Relaxed structures from a DFT study of F on C's site in SiC (P63mc)

They can include metastable forms and reference structures, such as a clean host or a free molecule. Learned potentials proposed many of the starting structures, and made any amorphous part.

A periodic cell (C199FSi200, charge +1), relaxed in r2SCAN:
400
Lattice="15.3894 0 0 -7.6947 13.3276 0 0 0 20.1543" pbc="T T T"
Si 6.152 0.001 -0.001
Si 3.075 5.333 -0.002
Si 6.152 5.333 -0.001
Si -4.62 8 -0.001
Si -1.54 7.998 -0.002
Si 1.537 7.998 -0.002
Si 4.614 7.998 -0.002
Si -3.079 10.663 -0.001
Si -0.002 10.663 -0.002
C 3.071 0.001 1.893
C 6.148 0.001 1.89
C 9.223 0.004 1.884
C 12.29 0.007 1.866
C 15.376 0.008 1.885
C 1.543 2.674 1.87
C 4.611 2.667 1.889
C 7.688 2.669 1.888
C 10.763 2.671 1.883
C 13.834 2.68 1.866
C -0.002 5.333 1.887
C 3.075 5.333 1.891
C 6.151 5.334 1.89
C 9.227 5.336 1.888
C 12.303 5.339 1.884
C -4.622 8.003 1.89
C -1.54 7.998 1.889
C 1.538 7.997 1.89
C 4.614 7.998 1.891
C 7.691 8.001 1.889
C -6.16 10.668 1.893
C -3.08 10.664 1.89
C -0.002 10.663 1.889
C 3.075 10.663 1.887
C 6.15 10.655 1.87
Si -0.008 1.816 2.458
Si 3.074 1.78 2.515
Si 6.15 1.778 2.518
Si 9.224 1.78 2.514
Si 12.299 1.784 2.499
Si 1.537 4.445 2.517
Si 4.614 4.444 2.52
Si 7.689 4.446 2.518
Si 10.765 4.449 2.514
Si -1.548 4.457 2.507
Si -3.082 7.115 2.516
Si -0.001 7.11 2.518
Si 3.076 7.109 2.521
Si 6.153 7.11 2.52
Si 9.23 7.112 2.518
Si -4.618 9.777 2.52
Si -1.539 9.774 2.518
Si 1.537 9.774 2.518
Si 4.613 9.774 2.517
Si 7.69 9.776 2.515
Si -6.159 12.441 2.501
Si -3.081 12.438 2.52
Si -0.008 12.439 2.516
Si 3.062 12.44 2.507
Si 6.118 12.427 2.458
C -0.019 1.824 4.345
C 6.105 12.432 4.345
C 3.07 1.773 4.416
C 6.149 1.776 4.416
C 9.223 1.78 4.412
C 12.297 1.786 4.402
C 1.535 4.432 4.421
C 4.614 4.441 4.417
C 7.69 4.446 4.415
C -1.55 4.459 4.405
C 10.765 4.45 4.412
C -3.081 7.118 4.412
C 0.002 7.106 4.416
C 3.08 7.107 4.419
C 6.156 7.112 4.417
C 9.231 7.115 4.416
C -4.622 9.786 4.418
C -1.537 9.773 4.415
C 1.542 9.773 4.416
C 4.625 9.782 4.421
C 7.694 9.782 4.416
C -3.091 12.437 4.418
C -0.01 12.437 4.412
C 3.058 12.44 4.405
C -6.192 12.46 4.444
Si 15.315 0.043 4.72
Si 6.15 -0.001 5.039
Si 9.216 0.003 5.033
Si 12.272 0.01 5.008
Si 1.533 2.65 5.037
Si 4.613 2.665 5.039
Si 7.685 2.669 5.038
Si 10.755 2.676 5.033
Si 13.822 2.695 5.008
Si -0.001 5.33 5.037
Si 3.076 5.327 5.04
Si 6.152 5.333 5.038
Si 9.226 5.338 5.038
Si 12.301 5.345 5.033
Si -4.619 8.002 5.039
Si -1.536 7.996 5.038
Si 1.542 7.995 5.039
Si 4.62 8.001 5.04
Si 7.693 8 5.039
Si -3.073 10.66 5.041
Si 0.002 10.66 5.038
Si 3.079 10.663 5.037
Si 6.166 10.676 5.037
Si 3.078 0.007 5.051
Si 9.228 10.659 5.051
F 14.797 0.342 6.4
C 9.214 -0.001 6.923
C 12.249 0.012 6.914
C 1.498 2.57 6.935
C 4.61 2.655 6.93
C 7.684 2.668 6.928
C 10.753 2.677 6.926
C 13.809 2.713 6.914
C -3.087 5.349 6.923
C 0.004 5.313 6.928
C 3.071 5.312 6.929
C 6.152 5.333 6.928
C 9.227 5.339 6.928
C -4.606 7.992 6.928
C -1.527 7.987 6.927
C 1.548 7.992 6.928
C 4.63 8.012 6.929
C 7.701 8.008 6.93
C -6.102 10.634 6.935
C -3.048 10.645 6.93
C 0.015 10.656 6.927
C 3.096 10.668 6.928
C 6.218 10.745 6.935
C -4.566 13.295 6.935
C -1.53 13.321 6.928
Si 4.639 0.882 7.568
Si 7.687 0.89 7.56
Si 10.719 0.901 7.56
Si 13.623 1.02 7.573
Si -0.004 3.536 7.565
Si 3.062 3.518 7.563
Si 6.147 3.556 7.561
Si 9.216 3.564 7.559
Si 12.274 3.594 7.56
Si -1.534 6.214 7.56
Si 1.54 6.212 7.559
Si 4.618 6.219 7.561
Si 7.689 6.226 7.561
Si 10.767 6.225 7.56
Si -3.062 8.872 7.562
Si 0.01 8.88 7.559
Si 3.085 8.888 7.559
Si 6.179 8.917 7.563
Si 9.251 8.869 7.568
Si -4.57 11.523 7.568
Si -1.52 11.544 7.562
Si 1.546 11.549 7.56
Si 4.631 11.563 7.565
Si 1.613 0.767 7.658
Si 7.837 11.547 7.658
C 13.864 0.881 9.41
C 1.57 0.881 9.517
C 4.627 0.883 9.461
C 7.698 0.889 9.455
C 10.772 0.89 9.452
C 0.006 3.545 9.456
C 3.077 3.546 9.455
C 6.154 3.554 9.455
C 9.231 3.556 9.454
C 12.31 3.554 9.452
C -1.535 6.214 9.454
C 1.541 6.216 9.453
C 4.617 6.219 9.454
C 7.694 6.222 9.455
C 10.774 6.217 9.455
C -3.069 8.878 9.457
C 0.006 8.882 9.454
C 3.082 8.885 9.453
C 6.162 8.89 9.455
C 9.244 8.879 9.461
C -4.602 11.542 9.464
C -1.529 11.547 9.457
C 7.717 11.528 9.517
C 1.546 11.55 9.454
C 4.627 11.55 9.456
Si -1.534 2.676 10.077
Si 1.548 2.666 10.097
Si 4.62 2.661 10.082
Si 7.693 2.666 10.08
Si 10.767 2.669 10.081
Si -3.077 5.333 10.081
Si 0.004 5.329 10.079
Si 3.08 5.328 10.077
Si 6.156 5.331 10.079
Si 9.233 5.333 10.08
Si -4.608 7.991 10.084
Si -1.531 7.992 10.08
Si 1.544 7.994 10.078
Si 4.62 7.996 10.077
Si 7.7 7.996 10.082
Si -6.129 10.645 10.109
Si -3.063 10.653 10.086
Si 0.008 10.658 10.08
Si 3.082 10.659 10.079
Si 6.16 10.654 10.097
Si -7.675 13.316 10.089
Si -4.588 13.313 10.109
Si -1.53 13.323 10.084
Si 1.538 13.326 10.081
Si 4.611 13.318 10.077
C 9.236 -0.001 11.967
C 12.317 0.002 11.96
C 15.386 0.002 11.971
C 1.541 2.666 11.978
C 4.618 2.663 11.969
C 7.695 2.665 11.967
C 10.772 2.666 11.966
C 13.851 2.66 11.96
C -3.076 5.33 11.967
C 0.003 5.328 11.966
C 3.08 5.328 11.965
C 6.157 5.33 11.967
C 9.234 5.331 11.967
C -4.612 7.994 11.971
C -1.534 7.993 11.968
C 1.543 7.994 11.966
C 4.62 7.996 11.965
C 7.698 7.997 11.969
C -6.144 10.657 11.986
C -3.07 10.657 11.973
C 0.006 10.66 11.968
C 3.082 10.661 11.966
C 6.156 10.66 11.978
C -4.606 13.32 11.986
C -1.534 13.324 11.971
Si 0.002 1.777 12.603
Si 3.082 1.775 12.605
Si 6.158 1.775 12.6
Si 9.233 1.777 12.598
Si 12.31 1.778 12.596
Si -1.537 4.442 12.596
Si 1.542 4.443 12.603
Si 4.619 4.441 12.599
Si 7.695 4.442 12.598
Si 10.772 4.443 12.598
Si -3.073 7.107 12.6
Si 0.004 7.106 12.598
Si 3.081 7.106 12.596
Si 6.158 7.107 12.599
Si 9.237 7.107 12.6
Si -4.606 9.769 12.61
Si -1.532 9.77 12.601
Si 1.543 9.771 12.598
Si 4.618 9.771 12.603
Si 7.699 9.771 12.605
Si -6.151 12.437 12.606
Si -3.068 12.433 12.61
Si 0.004 12.436 12.6
Si 3.079 12.438 12.596
Si 6.156 12.437 12.603
C -0.001 1.778 14.494
C 3.079 1.776 14.497
C 6.156 1.776 14.494
C 9.233 1.777 14.491
C 12.311 1.777 14.489
C -1.538 4.441 14.49
C 1.54 4.443 14.495
C 4.617 4.442 14.493
C 7.695 4.443 14.493
C 10.772 4.443 14.491
C -3.076 7.108 14.494
C 0.002 7.107 14.492
C 3.079 7.107 14.491
C 6.157 7.108 14.493
C 9.235 7.108 14.494
C -4.612 9.772 14.501
C -1.536 9.772 14.495
C 1.541 9.773 14.492
C 4.617 9.772 14.495
C 7.696 9.773 14.497
C -6.156 12.439 14.497
C -3.074 12.436 14.501
C 0.001 12.438 14.494
C 3.079 12.439 14.49
C 6.155 12.439 14.494
Si -0.001 0 15.117
Si 3.08 -0.001 15.118
Si 6.158 -0.001 15.119
Si 9.234 0 15.114
Si 12.311 0.001 15.114
Si -1.54 2.666 15.114
Si 1.54 2.666 15.116
Si 4.618 2.665 15.117
Si 7.694 2.666 15.116
Si 10.771 2.667 15.113
Si -3.078 5.331 15.114
Si 0.001 5.331 15.115
Si 3.079 5.332 15.116
Si 6.156 5.331 15.116
Si 9.233 5.331 15.116
Si -4.615 7.995 15.119
Si -1.537 7.996 15.117
Si 1.54 7.996 15.115
Si 4.617 7.995 15.116
Si 7.696 7.995 15.117
Si -6.154 10.661 15.118
Si -3.074 10.66 15.122
Si 0.002 10.661 15.117
Si 3.078 10.661 15.115
Si 6.155 10.661 15.116
C -0.002 0.001 17.004
C 3.077 0 17.007
C 6.155 0 17.007
C 9.231 0 17.002
C 12.308 0.002 17.002
C 1.538 2.667 17.004
C 4.617 2.666 17.005
C 7.693 2.666 17.004
C 10.769 2.667 17
C 13.848 2.668 17.002
C -3.079 5.333 17.002
C -0.002 5.333 17.003
C 3.077 5.333 17.004
C 6.154 5.332 17.005
C 9.232 5.332 17.004
C -4.618 7.997 17.007
C -1.539 7.997 17.006
C 1.538 7.997 17.004
C 4.615 7.996 17.004
C 7.694 7.997 17.005
C -6.156 10.663 17.007
C -3.078 10.662 17.009
C -0.001 10.662 17.006
C 3.076 10.663 17.003
C 6.154 10.662 17.004
Si 1.538 0.889 17.631
Si 4.616 0.889 17.635
Si 7.692 0.89 17.634
Si 10.768 0.891 17.628
Si 13.847 0.89 17.628
Si -0.002 3.557 17.629
Si 3.079 3.556 17.631
Si 6.154 3.555 17.635
Si 9.23 3.556 17.632
Si 12.307 3.557 17.628
Si -1.54 6.221 17.633
Si 1.538 6.221 17.633
Si 4.616 6.22 17.635
Si 7.693 6.22 17.635
Si 10.77 6.221 17.634
Si -3.078 8.885 17.637
Si 0 8.885 17.635
Si 3.077 8.885 17.633
Si 6.154 8.883 17.631
Si 9.232 8.886 17.635
Si -4.617 11.551 17.636
Si -1.539 11.551 17.637
Si 1.537 11.551 17.633
Si 4.614 11.551 17.629
Si 7.694 11.551 17.631
C 1.536 0.891 19.528
C 4.613 0.89 19.533
C 7.689 0.891 19.53
C 10.763 0.894 19.522
C 13.844 0.892 19.524
C -0.003 3.557 19.525
C 3.078 3.558 19.525
C 6.152 3.556 19.531
C 9.227 3.558 19.529
C 12.303 3.56 19.522
C -1.542 6.221 19.53
C 1.537 6.221 19.53
C 4.614 6.221 19.532
C 7.691 6.222 19.531
C 10.768 6.223 19.53
C -3.08 8.886 19.533
C -0.001 8.886 19.531
C 3.076 8.886 19.53
C 6.153 8.883 19.525
C 9.23 8.888 19.533
C -4.619 11.552 19.533
C -1.541 11.552 19.533
C 1.536 11.552 19.53
C 4.613 11.552 19.525
C 7.691 11.552 19.528
Si 3.074 0.001 20.15
Si 9.227 0.003 20.148
Si 12.299 0.005 20.134
Si 15.384 0.003 20.137
Si 1.541 2.672 20.137
Si 10.765 2.67 20.146
Si 13.84 2.674 20.134
Si -0.002 5.334 20.149
Si 12.306 5.336 20.148
Si -6.158 10.665 20.15
Si 3.074 10.663 20.149
Si 6.151 10.657 20.137
Si 4.614 2.668 20.152
Si 7.69 2.668 20.152
Si 9.229 5.334 20.152
Si 7.691 7.998 20.152

A periodic cell (C199FSi200, net moment 1 μB), relaxed in r2SCAN:
400
Lattice="15.3894 0 0 -7.6947 13.3276 0 0 0 20.1543" pbc="T T T"
Si 6.153 0.001 0
Si 7.691 2.668 -0.001
Si 3.077 5.333 -0.001
Si 6.153 5.333 0
Si 9.23 5.334 -0.001
Si -4.619 7.999 0
Si -1.54 7.997 0
Si 1.538 7.997 0.001
Si 4.615 7.997 -0.001
Si -3.078 10.662 0
Si -0.001 10.662 0
C 3.074 0.001 1.886
C 6.15 0.001 1.889
C 9.224 0.003 1.882
C 12.29 0.007 1.858
C 15.379 0.006 1.869
C 1.547 2.675 1.861
C 4.613 2.666 1.888
C 7.689 2.668 1.887
C 10.764 2.67 1.882
C 13.834 2.681 1.858
C 0 5.332 1.886
C 3.076 5.332 1.89
C 6.153 5.333 1.889
C 9.229 5.335 1.887
C 12.305 5.338 1.882
C -4.62 8.001 1.889
C -1.539 7.997 1.889
C 1.539 7.997 1.89
C 4.615 7.998 1.89
C 7.692 7.999 1.888
C -6.158 10.665 1.886
C -3.079 10.663 1.889
C 0 10.662 1.889
C 3.077 10.662 1.886
C 6.152 10.65 1.861
Si -0.006 1.815 2.448
Si 6.12 12.425 2.448
Si 3.074 1.779 2.514
Si 6.152 1.778 2.52
Si 9.227 1.778 2.516
Si 12.303 1.782 2.501
Si 1.538 4.442 2.519
Si 4.615 4.443 2.521
Si 7.692 4.444 2.52
Si 10.768 4.448 2.516
Si -1.547 4.454 2.508
Si -3.081 7.113 2.519
Si 0 7.108 2.521
Si 3.078 7.108 2.523
Si 6.154 7.11 2.521
Si 9.231 7.111 2.52
Si -4.617 9.776 2.521
Si -1.538 9.773 2.52
Si 1.539 9.773 2.521
Si 4.617 9.775 2.519
Si 7.692 9.776 2.514
Si -6.157 12.44 2.497
Si -3.081 12.438 2.521
Si -0.005 12.439 2.519
Si 3.064 12.44 2.508
C -0.012 1.825 4.313
C 6.108 12.426 4.313
C 3.072 1.772 4.412
C 6.15 1.775 4.415
C 9.225 1.777 4.409
C 12.303 1.782 4.4
C 1.537 4.428 4.422
C 4.615 4.44 4.416
C 7.692 4.444 4.415
C 10.768 4.45 4.409
C -1.548 4.457 4.401
C -3.08 7.115 4.413
C 0.004 7.104 4.417
C 3.082 7.106 4.419
C 6.158 7.111 4.416
C 9.233 7.114 4.415
C -4.62 9.784 4.416
C -1.535 9.771 4.415
C 1.545 9.772 4.417
C 4.629 9.782 4.422
C 7.697 9.781 4.412
C -3.089 12.437 4.416
C -0.007 12.437 4.413
C 3.061 12.44 4.401
C -6.187 12.457 4.422
Si 15.313 0.044 4.722
Si 3.072 0.003 5.048
Si 9.224 0.002 5.04
Si 12.289 0 5.006
Si 1.527 2.64 5.036
Si -1.55 2.685 5.006
Si 4.612 2.662 5.039
Si 7.689 2.667 5.039
Si 10.758 2.674 5.032
Si -0.001 5.324 5.04
Si 3.075 5.324 5.041
Si 6.154 5.332 5.039
Si 9.23 5.335 5.039
Si 12.305 5.338 5.04
Si -4.617 8.002 5.04
Si -1.535 7.993 5.039
Si 1.543 7.994 5.041
Si 4.622 8.002 5.041
Si 7.696 8.002 5.039
Si -3.072 10.659 5.04
Si 0.005 10.661 5.039
Si 3.084 10.667 5.04
Si 6.172 10.686 5.036
Si 9.228 10.665 5.048
Si -1.544 13.326 5.04
F 14.914 0.275 6.303
C 9.22 0.003 6.929
C 1.498 2.55 6.936
C -1.551 2.728 6.887
C 4.61 2.653 6.929
C 7.681 2.667 6.928
C 10.741 2.684 6.912
C 0.008 5.312 6.93
C 3.07 5.307 6.93
C 6.153 5.333 6.928
C 9.226 5.343 6.928
C 12.302 5.341 6.929
C -4.608 7.994 6.929
C -1.525 7.984 6.928
C 1.549 7.991 6.929
C 4.634 8.015 6.93
C 7.702 8.009 6.929
C -6.106 10.642 6.933
C -3.046 10.644 6.928
C 0.017 10.657 6.928
C 3.098 10.665 6.93
C 6.235 10.756 6.936
C -4.575 13.295 6.932
C -1.532 13.321 6.929
C 4.557 13.307 6.887
Si 4.63 0.879 7.563
Si 7.692 0.888 7.559
Si 10.758 0.913 7.563
Si 0 3.524 7.556
Si 3.054 3.506 7.559
Si 6.146 3.554 7.559
Si 9.217 3.564 7.551
Si 12.283 3.554 7.563
Si -1.536 6.206 7.558
Si 1.539 6.21 7.558
Si 4.617 6.219 7.558
Si 7.69 6.228 7.559
Si 10.771 6.223 7.559
Si -3.062 8.871 7.559
Si 0.011 8.879 7.558
Si 3.086 8.89 7.558
Si 6.186 8.93 7.559
Si 9.249 8.878 7.563
Si -4.571 11.524 7.562
Si -1.519 11.544 7.559
Si 1.552 11.555 7.558
Si 4.642 11.566 7.556
Si 1.567 0.722 7.662
Si 13.393 1.153 7.708
Si 7.853 11.609 7.662
C 1.564 0.882 9.524
C 4.623 0.882 9.46
C 7.694 0.889 9.456
C 10.764 0.887 9.462
C 13.849 0.889 9.477
C 0.001 3.543 9.457
C 3.074 3.545 9.454
C 6.152 3.554 9.454
C 9.229 3.557 9.45
C 12.309 3.563 9.462
C -1.536 6.215 9.455
C 1.54 6.216 9.453
C 4.616 6.22 9.453
C 7.693 6.223 9.454
C 10.772 6.22 9.456
C -3.07 8.879 9.456
C 0.006 8.882 9.454
C 3.082 8.886 9.453
C 6.162 8.893 9.454
C 9.242 8.883 9.46
C -4.604 11.543 9.462
C -1.53 11.547 9.456
C 7.713 11.532 9.524
C 1.545 11.55 9.455
C 4.627 11.556 9.457
Si -1.542 2.682 10.102
Si 1.543 2.664 10.094
Si 4.616 2.661 10.078
Si 7.693 2.666 10.076
Si 10.77 2.667 10.077
Si -3.079 5.336 10.082
Si 0.002 5.326 10.076
Si 3.078 5.327 10.073
Si 6.155 5.332 10.076
Si 9.232 5.332 10.076
Si -4.611 7.993 10.081
Si -1.532 7.992 10.077
Si 1.544 7.994 10.075
Si 4.621 7.999 10.073
Si 7.699 8 10.078
Si -6.135 10.65 10.106
Si -3.066 10.655 10.082
Si 0.008 10.659 10.077
Si 3.083 10.663 10.076
Si 6.159 10.659 10.094
Si -7.682 13.32 10.097
Si -4.596 13.316 10.106
Si -1.533 13.324 10.081
Si 1.534 13.326 10.082
Si 4.602 13.322 10.102
C 12.308 -0.001 11.981
C 15.385 0.003 11.984
C -1.539 2.669 11.981
C 1.539 2.667 11.98
C 4.617 2.663 11.968
C 7.694 2.666 11.966
C 10.77 2.667 11.968
C -3.077 5.334 11.972
C 0.002 5.329 11.967
C 3.079 5.329 11.964
C 6.156 5.331 11.966
C 9.233 5.332 11.966
C -4.613 7.996 11.97
C -1.535 7.994 11.968
C 1.542 7.995 11.965
C 4.62 7.997 11.964
C 7.697 7.998 11.968
C -6.145 10.658 11.987
C -3.071 10.658 11.972
C 0.004 10.66 11.968
C 3.08 10.662 11.967
C 6.154 10.661 11.98
C -4.608 13.321 11.987
C -1.537 13.325 11.97
C 1.537 13.326 11.972
Si 0 1.779 12.609
Si 3.08 1.776 12.603
Si 6.157 1.775 12.597
Si 9.232 1.777 12.597
Si 12.308 1.779 12.602
Si -1.539 4.448 12.603
Si 1.54 4.444 12.601
Si 4.618 4.442 12.596
Si 7.695 4.443 12.596
Si 10.772 4.444 12.597
Si -3.075 7.109 12.6
Si 0.003 7.107 12.596
Si 3.081 7.107 12.594
Si 6.157 7.108 12.596
Si 9.236 7.108 12.597
Si -4.608 9.77 12.608
Si -1.533 9.77 12.599
Si 1.542 9.772 12.596
Si 4.616 9.772 12.601
Si 7.697 9.773 12.603
Si -6.154 12.438 12.608
Si -3.071 12.434 12.608
Si 0.001 12.436 12.6
Si 3.073 12.436 12.603
Si 6.154 12.438 12.609
C -0.001 1.779 14.5
C 3.079 1.777 14.497
C 6.156 1.776 14.493
C 9.232 1.777 14.492
C 12.309 1.778 14.495
C -1.539 4.446 14.496
C 1.539 4.445 14.495
C 4.617 4.442 14.492
C 7.694 4.443 14.492
C 10.772 4.444 14.492
C -3.077 7.11 14.495
C 0.001 7.108 14.492
C 3.079 7.108 14.49
C 6.156 7.108 14.492
C 9.235 7.109 14.493
C -4.613 9.773 14.5
C -1.537 9.772 14.495
C 1.539 9.773 14.492
C 4.615 9.772 14.495
C 7.695 9.773 14.497
C -6.156 12.439 14.5
C -3.075 12.436 14.5
C -0.001 12.437 14.495
C 3.075 12.438 14.496
C 6.154 12.439 14.5
Si -0.001 0.001 15.118
Si 3.08 -0.001 15.118
Si 6.157 -0.001 15.118
Si 9.231 0 15.115
Si 12.309 0 15.116
Si -1.541 2.668 15.116
Si 1.54 2.667 15.117
Si 4.618 2.666 15.115
Si 7.694 2.666 15.115
Si 10.77 2.667 15.114
Si -3.079 5.334 15.115
Si 0.001 5.333 15.116
Si 3.079 5.332 15.114
Si 6.155 5.331 15.114
Si 9.233 5.332 15.115
Si -4.616 7.996 15.118
Si -1.538 7.997 15.117
Si 1.54 7.996 15.114
Si 4.616 7.995 15.114
Si 7.695 7.996 15.115
Si -6.154 10.661 15.118
Si -3.075 10.66 15.121
Si 0.001 10.661 15.117
Si 3.076 10.661 15.116
Si 6.155 10.661 15.117
C -0.002 0.001 17.004
C 3.078 0 17.005
C 6.155 0 17.007
C 9.23 0 17.003
C 12.307 0.001 17.003
C -1.542 2.669 17.003
C 1.539 2.668 17.004
C 4.617 2.666 17.004
C 7.692 2.667 17.004
C 10.768 2.668 17
C -3.08 5.334 17.003
C -0.001 5.334 17.004
C 3.078 5.333 17.003
C 6.154 5.332 17.004
C 9.232 5.333 17.004
C -4.618 7.997 17.007
C -1.539 7.997 17.006
C 1.538 7.997 17.004
C 4.615 7.996 17.003
C 7.694 7.996 17.004
C -6.156 10.662 17.005
C -3.077 10.662 17.008
C -0.001 10.662 17.006
C 3.075 10.662 17.004
C 6.154 10.661 17.004
Si 1.539 0.89 17.63
Si 4.616 0.89 17.635
Si 7.692 0.89 17.635
Si 10.767 0.892 17.628
Si 13.847 0.891 17.627
Si -0.001 3.557 17.629
Si 3.08 3.557 17.63
Si 6.154 3.555 17.634
Si 9.23 3.556 17.633
Si 12.306 3.558 17.628
Si -1.54 6.221 17.634
Si 1.539 6.221 17.634
Si 4.616 6.22 17.635
Si 7.693 6.22 17.634
Si 10.77 6.221 17.635
Si -3.078 8.885 17.637
Si 0 8.885 17.636
Si 3.077 8.885 17.634
Si 6.154 8.882 17.63
Si 9.232 8.885 17.635
Si -4.617 11.551 17.635
Si -1.539 11.551 17.637
Si 1.537 11.551 17.634
Si 4.614 11.55 17.629
Si 7.694 11.55 17.63
C 1.538 0.891 19.523
C 4.614 0.89 19.53
C 7.689 0.891 19.529
C 10.763 0.894 19.52
C 13.845 0.892 19.52
C -0.002 3.557 19.522
C 3.081 3.559 19.522
C 6.153 3.556 19.53
C 9.228 3.558 19.528
C 12.302 3.56 19.52
C -1.541 6.221 19.529
C 1.538 6.221 19.53
C 4.615 6.221 19.531
C 7.692 6.221 19.53
C 10.768 6.223 19.529
C -3.079 8.886 19.532
C -0.001 8.886 19.531
C 3.076 8.885 19.53
C 6.153 8.88 19.522
C 9.231 8.887 19.53
C -4.618 11.551 19.53
C -1.54 11.551 19.532
C 1.537 11.552 19.529
C 4.613 11.551 19.522
C 7.692 11.55 19.523
Si 3.076 0.001 20.148
Si 9.227 0.002 20.149
Si 12.299 0.005 20.132
Si 15.386 0.002 20.133
Si 1.543 2.672 20.134
Si 10.766 2.67 20.147
Si 13.84 2.674 20.132
Si 12.307 5.335 20.149
Si -6.158 10.663 20.148
Si 6.152 10.655 20.134
Si 4.615 2.668 20.152
Si -0.001 5.333 20.151
Si 7.692 7.997 20.152
Si 3.076 10.662 20.151
